CuHgTlTe3 (Cm)

CuHgTlTe3 was derived from CuHgInTe3 (Cm; itself a constructed crystal) by replacing In by Tl.

Method
Our DFT code relaxed the cell in r2SCAN, with our DFT code's soft PAW datasets, plane waves to 500 eV, Gaussian smearing of 0.02 eV. A copy was also relaxed with PBEsol (our DFT code) and the machine-learned potential MACE-MPA-0.

Computing times, on virtual CPUs of a shared AMD EPYC server
Method | k-points | One run
r2SCAN (our DFT code) | 6×5×6 | 2 min on 1 CPU
PBEsol (our DFT code) | 6×5×6 | 74 s on 1 CPU
r2SCAN+SOC (our DFT code) | 6×5×6 | 5.7 min on 2 CPUs
TASK (VASP) | 6×5×6 | not given
MACE-MPA-0 | n/a | under 1 s on 1 CPU
One run is the wall time to compute the 6-atom cell from scratch, at fixed geometry with those k-points, plus any analysis of its bands, orbitals and charges, which differs between methods.

Structure
The crystal is monoclinic, Cm (No. 8), with a = 15.030 Å, b = 4.521 Å, c = 6.386 Å, β = 115.1°. Its sites are Cu 2a (0.9993, 0, 0.000); Tl 2a (0.6624, 0, 0.687); Te 2a (0.1546, 0, 0.388), 2a (0.4971, 0, 0.802), 2a (0.8486, 0, 0.093); Hg 2a (0.3401, 0, 0.357). Tl has 4 Te at 2.87 to 2.93 Å; Cu has 4 Te at 2.58 Å; Hg has 4 Te at 2.82 to 2.88 Å.

Properties
Formation energy (eV/atom): r2SCAN gives −0.177, PBEsol gives −0.092, MACE-MPA-0 gives −0.162
Volume per atom (Å³): r2SCAN gives 32.74, PBEsol gives 31.82, MACE-MPA-0 gives 33.79
Bulk modulus (GPa): r2SCAN gives 42, PBEsol gives 44, MACE-MPA-0 gives 37
Shear modulus (GPa): r2SCAN gives 16, PBEsol gives 16, MACE-MPA-0 gives 12
Debye temperature from elasticity (K): r2SCAN gives 157, PBEsol gives 154, MACE-MPA-0 gives 137
Highest TO phonon at Γ (cm⁻¹): PBEsol gives 180, MACE-MPA-0 gives 154

It has no band gap in r2SCAN.

Stability
At 0 K, PBEsol finds no imaginary vibration at the zone centre.